Relaxed structures: amorphous C60B18N17Si5 at 2.311 g/cm³

A learned potential made each cell by melting and quenching, and DFT then relaxed it at 0 K.

A cell of the glass, at a fixed density (B19C61N17Si5), relaxed in r2SCAN+rVV10:
102
Lattice="9.8168 0 0 0 9.8168 0 0 0 9.8168" pbc="T T T"
B 3.612 0.993 0.028
N 3.563 2.407 0.202
C 9.555 7.987 0.215
C 5.393 9.497 0.172
C 8.936 5.633 0.272
C 4.902 8.206 0.446
C 6.633 0.175 0.456
C 8.448 7.001 0.464
C 5.952 7.273 0.468
C 8.975 9.396 0.542
N 4.093 4.656 0.703
B 5.579 4.939 0.719
B 3.356 8.321 0.681
C 7.285 7.693 0.783
C 7.581 9.079 0.798
N 2.934 9.762 0.812
N 2.461 7.247 1.03
C 9.072 4.654 1.349
N 1.787 4.319 1.49
Si 2.936 5.657 1.489
C 0.533 3.853 1.562
C 6.498 4.116 1.599
Si 3.042 3.019 1.731
Si 0.902 7.679 1.672
B 1.984 0.377 1.818
C 7.86 3.961 1.759
B 9.556 0.222 1.979
N 1.871 1.79 2.116
B 0.573 2.342 2.104
N 0.94 9.303 2.307
N 9.219 1.556 2.494
B 5.803 3.311 2.698
B 9.513 5.266 2.797
N 0.332 6.544 2.883
C 4.268 3.283 3.147
Si 8.288 2.862 3.164
C 3.647 5.814 3.169
N 6.661 2.645 3.663
C 4.194 4.706 3.724
N 9.344 4.223 3.832
C 3.576 7.078 3.904
C 4.823 7.728 4.247
B 0.941 6.819 4.284
C 2.372 7.633 4.305
C 4.884 9.132 4.418
C 4.332 2.416 4.47
B 5.826 2.034 4.644
C 3.585 9.766 4.581
C 3.43 1.316 4.845
C 5.854 6.937 4.834
C 2.426 8.956 4.861
N 1.261 5.322 5.004
B 6.245 9.708 5.007
C 0.064 4.684 5.068
C 4.677 4.697 5.109
C 7.51 8.854 5.177
C 7.098 7.494 5.302
C 5.619 5.665 5.474
C 4.134 3.435 5.577
C 1.378 9.49 5.641
N 6.321 1.189 5.664
C 0.275 7.244 5.725
C 8.701 9.413 5.75
C 2.529 1.759 5.818
B 1.583 6.375 6.011
C 8.995 4.911 6.106
C 8.767 0.916 6.192
C 1.437 0.954 6.172
C 7.615 6.616 6.24
C 0.204 8.669 6.152
B 7.505 1.698 6.306
C 3.03 3.018 6.364
C 9.083 6.399 6.541
B 7.668 4.352 6.577
C 6.648 5.559 6.592
C 0.211 1.291 6.987
N 2.606 6.309 7.04
N 4.178 8.256 7.227
C 7.366 3.025 7.253
C 2.4 3.665 7.408
B 3.857 6.89 7.356
C 0.045 2.607 7.624
C 0.241 8.834 7.702
B 2.2 5.119 7.76
B 4.436 9.341 7.82
B 5.968 2.893 7.954
C 1.05 3.435 7.951
Si 5.359 5.669 8.038
C 9.432 6.58 7.993
C 0.115 0.317 8.157
C 8.502 2.637 8.167
N 5.079 3.938 8.369
C 0.9 4.745 8.52
C 0.012 7.778 8.547
C 5.834 1.548 8.647
C 4.778 0.533 8.908
C 9.578 5.48 8.917
C 8.28 1.744 9.188
C 9.227 0.641 9.317
C 6.921 1.304 9.438
B 4.126 3.616 9.424
N 5.895 6.038 9.657

A cell of the glass, at a fixed density (B17C59N17Si5), relaxed in r2SCAN+rVV10:
98
Lattice="9.702 0 0 0 9.702 0 0 0 9.702" pbc="T T T"
N 6.863 6.451 0.036
B 2.895 2.97 0.225
C 4.357 6.351 0.338
B 5.763 5.902 0.845
B 2.259 7.654 0.816
N 9.441 7.572 0.887
C 8.354 4.304 1.12
N 5.283 1.584 1.157
C 9.698 3.948 1.163
C 3.589 7.037 1.245
Si 6.016 0.019 1.426
C 0.933 8.16 1.511
N 3.005 2.893 1.636
B 8.852 6.82 1.994
C 7.416 4.18 2.158
C 6.171 5.073 2.193
N 7.438 0.269 2.447
C 0.562 3.365 2.353
C 4.331 7.4 2.425
Si 4.586 2.51 2.459
C 1.894 2.978 2.469
C 4.889 8.685 2.551
C 0.571 8.967 2.559
B 8.939 0.238 2.709
N 7.675 7.017 2.696
N 0.132 6.075 2.809
C 6.663 6.372 3.033
C 5.264 4.229 3.124
C 7.58 3.395 3.252
N 9.373 1.359 3.456
B 9.084 2.868 3.549
N 1.531 9.253 3.624
B 6.815 0.634 3.697
N 2.342 2.401 3.716
C 0.745 6.505 3.738
C 4.332 6.622 3.66
B 4.151 5.106 3.844
C 4.776 8.93 3.97
C 5.45 1.465 4.056
Si 1.214 1.156 4.175
C 6.407 3.718 4.207
C 5.855 6.664 4.239
C 4.589 0.433 4.633
C 4.702 7.677 4.647
B 2.308 3.49 4.676
N 3.153 4.657 4.726
C 1.555 6.86 4.74
B 1.972 8.366 4.677
C 7.368 9.343 4.804
C 5.694 2.625 4.913
B 1.921 5.372 5.079
C 7.019 4.692 5.195
C 9.352 3.376 5.26
C 1.091 3.972 5.446
N 7.822 8.437 5.399
C 6.308 6.01 5.508
C 8.364 4.512 5.579
C 3.66 0.592 5.744
C 0.737 1.192 5.933
C 4.929 2.686 6.045
C 2.617 9.164 6.029
C 4.452 7.48 6.058
C 9.296 2.123 6.205
C 3.868 1.792 6.427
C 8.932 5.523 6.393
C 5.244 6.411 6.505
Si 7.891 6.979 6.474
C 1.287 0.086 6.589
C 3.428 8.066 6.8
C 1.327 4.288 6.872
N 4.719 3.607 7.05
C 8.308 1.872 7.173
C 0.237 5.073 7.351
C 0.548 9.005 7.505
C 3.548 2.869 7.622
C 8.075 0.536 7.695
C 8.822 9.122 7.671
C 2.204 3.672 7.784
B 5.621 4.487 7.808
C 5.061 5.911 7.774
B 7.149 2.669 7.925
C 3.306 7.58 8.132
C 8.201 7.833 8.137
N 6.899 4.087 8.227
C 0.97 8.12 8.466
B 6.842 0.452 8.618
N 6.246 1.746 8.586
C 4.195 6.579 8.623
C 9.615 5.085 8.698
N 3.876 2.483 9.002
C 2.208 7.809 8.997
C 1.839 3.702 9.141
B 9.419 7.55 9.161
B 7.032 7.789 9.183
Si 7.873 5.1 9.276
B 5.126 1.971 9.467
C 0.667 4.296 9.598
N 6.461 9.082 9.558

A cell of the glass, at a fixed density (B19C61N17Si5), relaxed in r2SCAN+rVV10:
102
Lattice="9.8168 0 0 0 9.8168 0 0 0 9.8168" pbc="T T T"
C 4.168 4.964 0.039
C 5.473 5.582 0.004
B 8.356 7.446 0.249
N 5.816 9.384 0.499
N 5.715 2.652 0.604
N 7.776 3.863 0.679
N 3.385 1.865 0.923
B 4.597 9.132 0.904
C 9.098 4.133 0.988
C 1.996 4.668 1.136
C 3.401 4.955 1.191
C 6.041 6.033 1.212
C 7.18 6.843 1.212
B 4.511 2.665 1.35
Si 2.43 8.272 1.257
B 6.811 3.156 1.408
C 9.025 8.464 1.4
C 0.106 9.465 1.942
N 1.44 9.566 1.988
N 3.985 8.66 2.107
C 9.599 4.508 2.234
B 3.155 1.771 2.315
C 1.15 4.87 2.274
C 7.947 8.613 2.339
C 5.291 6.086 2.409
C 7.03 7.6 2.36
B 3.93 5.466 2.583
C 9.226 0.536 2.876
B 2.073 0.709 2.914
C 7.046 2.86 2.918
C 4.215 2.845 2.985
C 7.992 9.812 3.078
B 4.418 7.93 3.236
C 8.659 4.778 3.315
C 1.488 5.763 3.323
C 5.93 7.158 3.259
C 2.83 6.229 3.442
C 6.336 1.699 3.505
C 7.911 3.575 3.716
C 6.894 0.469 3.826
C 0.005 1.379 3.823
C 4.992 1.92 3.838
B 4.275 4.152 3.848
C 8.855 5.991 4.029
C 0.423 6.423 3.988
C 1.359 1.367 4.057
C 3.183 7.399 4.11
C 6.418 6.844 4.602
C 7.889 6.833 4.761
C 0.806 7.497 4.772
C 4.401 1.273 4.922
C 2.136 8.009 4.895
C 6.362 9.566 4.923
Si 9.05 2.571 4.976
B 1.842 2.357 5.157
C 5.073 0.127 5.414
C 8.33 8.012 5.449
C 4.542 4.27 5.492
N 0.809 3.283 5.605
C 9.738 8.232 5.555
C 5.467 6.708 5.742
C 3.359 2.015 5.78
C 7.327 8.972 5.811
C 2.017 9.007 5.879
C 4.964 5.476 6.191
C 4.074 3.237 6.332
C 4.442 9.061 6.286
N 0.675 9.178 6.276
N 8.211 1.932 6.358
C 4.79 7.728 6.554
B 0.544 4.295 6.67
C 3.077 9.497 6.795
C 3.117 1.164 7.005
Si 7.715 0.442 7.113
B 8.052 3.129 7.165
N 9.067 4.156 7.245
N 1.328 5.399 7.312
N 4.072 7.135 7.595
C 4.651 5.729 7.667
B 0.25 8.801 7.694
C 4.094 3.156 7.854
B 0.535 6.547 8
N 6.987 3.369 8.087
N 8.774 9.212 8.087
N 6.447 0.811 8.236
C 3.334 1.816 8.179
N 1.216 7.811 8.258
Si 2.882 8.313 8.263
C 3.761 4.677 8.429
B 2.176 4.851 8.372
B 7.426 6.921 8.425
C 8.862 6.312 8.511
C 8.889 4.789 8.561
C 5.953 6.009 8.599
Si 5.775 2.357 8.665
C 7.692 8.461 8.818
B 7.618 4.138 9.088
B 6.555 9.499 9.179
B 3.255 1.048 9.55
C 0.03 4.381 9.65
C 1.407 4.518 9.686
N 3.244 9.359 9.664

A cell of the glass, at a fixed density (B17C59N17Si5), relaxed in r2SCAN+rVV10:
98
Lattice="9.702 0 0 0 9.702 0 0 0 9.702" pbc="T T T"
C 5.827 5.141 0.037
N 3.902 2.32 0.136
C 9.545 1.86 0.214
B 4.197 7.527 0.207
C 8.027 3.642 0.297
C 2.998 8.572 0.26
C 0.879 0.864 0.405
Si 1.816 5.898 0.524
C 6.825 4.286 0.666
C 7.915 7.609 0.655
C 4.548 5.012 0.833
B 5.304 0.076 0.922
N 5.657 8.331 0.888
C 8.709 2.623 1.09
N 1.874 4.186 1.103
C 3.786 6.293 1.191
C 6.757 7.632 1.44
B 4.235 2.153 1.494
C 0.685 6.927 1.496
C 9.008 7.128 1.513
C 2.412 8.938 1.505
C 1.458 0.299 1.598
C 6.311 3.9 1.892
N 4.834 0.921 1.962
C 4.937 4.155 2.002
B 2.271 3.438 2.327
C 8.268 2.359 2.406
C 3.815 6.891 2.491
C 7.052 3.067 2.742
C 6.976 6.957 2.68
C 1.355 7.149 2.736
C 2.678 7.954 2.705
B 3.892 3.377 2.757
C 8.394 6.842 2.775
B 1.056 1.047 2.908
N 1.535 2.424 3.132
C 8.546 1.506 3.511
Si 4.616 0.746 3.676
C 6.166 6.453 3.69
C 4.687 6.588 3.65
C 9.581 0.596 3.872
C 9.094 6.494 3.938
C 0.779 6.945 3.941
C 6.63 2.753 3.97
N 4.185 2.527 4.055
B 2.723 8.653 4.163
N 3.006 0.361 4.26
Si 2.552 2.02 4.492
N 5.73 9.59 4.503
C 7.563 1.83 4.567
B 5.389 3.021 4.755
B 6.956 0.294 4.887
C 6.912 6.002 4.893
C 4.123 6.686 4.926
C 8.359 5.961 5.007
C 1.498 7.648 5.015
C 9.411 9.426 4.971
C 2.956 7.489 5.355
C 0.886 8.784 5.585
C 8.113 9.241 5.618
C 8.042 2.453 5.824
N 2.157 2.834 5.904
B 0.819 3.445 5.996
C 6.228 5.876 6.121
C 4.92 6.411 6.095
C 9.422 2.361 6.15
C 5.748 3.298 6.179
B 9.118 5.665 6.4
C 7.163 3.206 6.543
N 0.613 4.784 6.538
C 1.425 9.357 6.742
C 3.244 7.801 6.768
N 7.896 8.686 6.772
B 4.88 2.46 6.867
B 2.812 2.798 7.168
C 4.357 7.068 7.201
C 0.01 1.707 7.418
N 3.887 1.752 7.438
B 7.049 5.572 7.549
N 8.487 6.336 7.52
C 2.458 8.682 7.452
C 0.879 0.64 7.607
C 7.544 4.013 7.643
B 1.549 4.942 7.741
B 8.27 7.722 7.762
N 2.507 3.832 8.063
C 4.984 7.093 8.502
C 9.184 2.269 8.591
C 8.335 3.428 8.636
N 1.585 6.011 8.609
C 5.982 5.971 8.68
B 4.374 1.458 8.81
Si 6.129 8.628 8.831
C 2.386 9.086 8.832
C 1.352 0.332 8.909
N 7.81 8.19 9.097
N 5.348 0.462 9.189
Si 3.163 3.864 9.652

A cell of the glass, at a fixed density (B19C61N17Si5), relaxed in r2SCAN+rVV10:
102
Lattice="9.8168 0 0 0 9.8168 0 0 0 9.8168" pbc="T T T"
N 8.04 3.709 0.179
B 4.279 2.769 0.377
C 1.823 0.714 0.469
C 2.734 7.721 0.595
B 8.674 2.565 0.716
C 1.566 2.081 0.78
C 5.254 9.05 0.844
C 3.138 0.332 0.948
C 5.498 3.627 0.915
C 3.738 8.9 0.888
C 0.418 2.854 0.981
C 0.474 6.792 1.046
C 7.507 0.062 1.209
C 2.769 2.627 1.296
N 7.752 1.576 1.35
C 3.771 1.601 1.469
C 1.858 6.98 1.504
C 0.597 4.068 1.738
C 6.109 9.529 1.807
C 5.874 3.965 2.149
C 1.859 4.674 2.235
C 9.349 6.758 2.181
C 2.802 3.631 2.31
B 8.512 9.286 2.31
B 8.445 1.822 2.606
C 2.31 6.034 2.587
C 9.319 4.315 2.659
C 4.269 1.951 2.836
C 8.749 7.846 2.829
C 9.203 5.657 3.045
N 8.989 0.569 3.054
N 6.272 4.307 3.239
C 3.6 3.168 3.307
C 8.614 3.256 3.326
B 5.672 9.733 3.303
C 3.316 6.47 3.531
C 3.377 7.968 3.524
N 4.627 8.475 3.523
C 5.105 1.316 3.68
C 2.245 8.754 3.745
B 7.293 3.783 4.132
C 8.493 7.416 4.169
N 1.565 1.498 4.315
N 8.709 6.077 4.291
B 2.468 0.359 4.361
C 5.531 7.976 4.427
Si 0.091 0.705 4.454
B 1.149 8.092 4.541
C 6.453 8.995 4.502
C 4.167 5.94 4.642
C 3.539 3.414 4.761
B 0.242 5.601 4.854
B 8.952 3.194 5.052
N 1.172 6.691 5.082
C 5.203 6.831 5.165
N 0.164 8.954 5.163
Si 4.447 1.82 5.326
C 8.684 8.389 5.305
N 3.442 0.41 5.431
N 8.96 1.712 5.425
Si 1.79 2.931 5.377
C 0.375 4.169 5.434
C 4.051 4.677 5.354
N 7.512 3.673 5.531
C 7.491 9.297 5.472
B 7.918 0.94 5.938
C 1.728 6.788 6.34
B 3.439 9.157 6.323
C 5.855 6.676 6.412
C 4.571 4.592 6.653
C 2.65 7.83 6.654
C 7.84 8.394 6.663
N 5.245 2.041 6.776
B 0.26 4.694 6.953
C 1.986 2.431 7.097
C 7.078 7.228 7.063
Si 7.668 3.167 7.155
C 5.327 5.641 7.171
N 7.452 1.321 7.318
B 5.955 0.976 7.4
C 1.123 6.012 7.371
B 4.927 3.312 7.586
C 4.15 9.014 7.687
N 9.111 3.982 7.786
C 2.789 2.544 8.035
C 3.126 8.003 7.973
B 6.413 5.251 8.1
C 5.341 9.528 8.116
Si 8.328 9.594 8.106
C 7.528 6.358 8.161
N 6.36 3.752 8.253
N 0.131 9.774 8.293
C 1.267 6.622 8.65
C 3.912 2.841 8.754
C 8.645 6.132 9.002
B 8.726 4.572 9.061
C 2.417 7.436 9.065
B 0.951 0.146 9.254
C 5.968 9.243 9.384
C 0.144 6.645 9.516
C 7.301 9.51 9.59
B 6.623 3.658 9.737
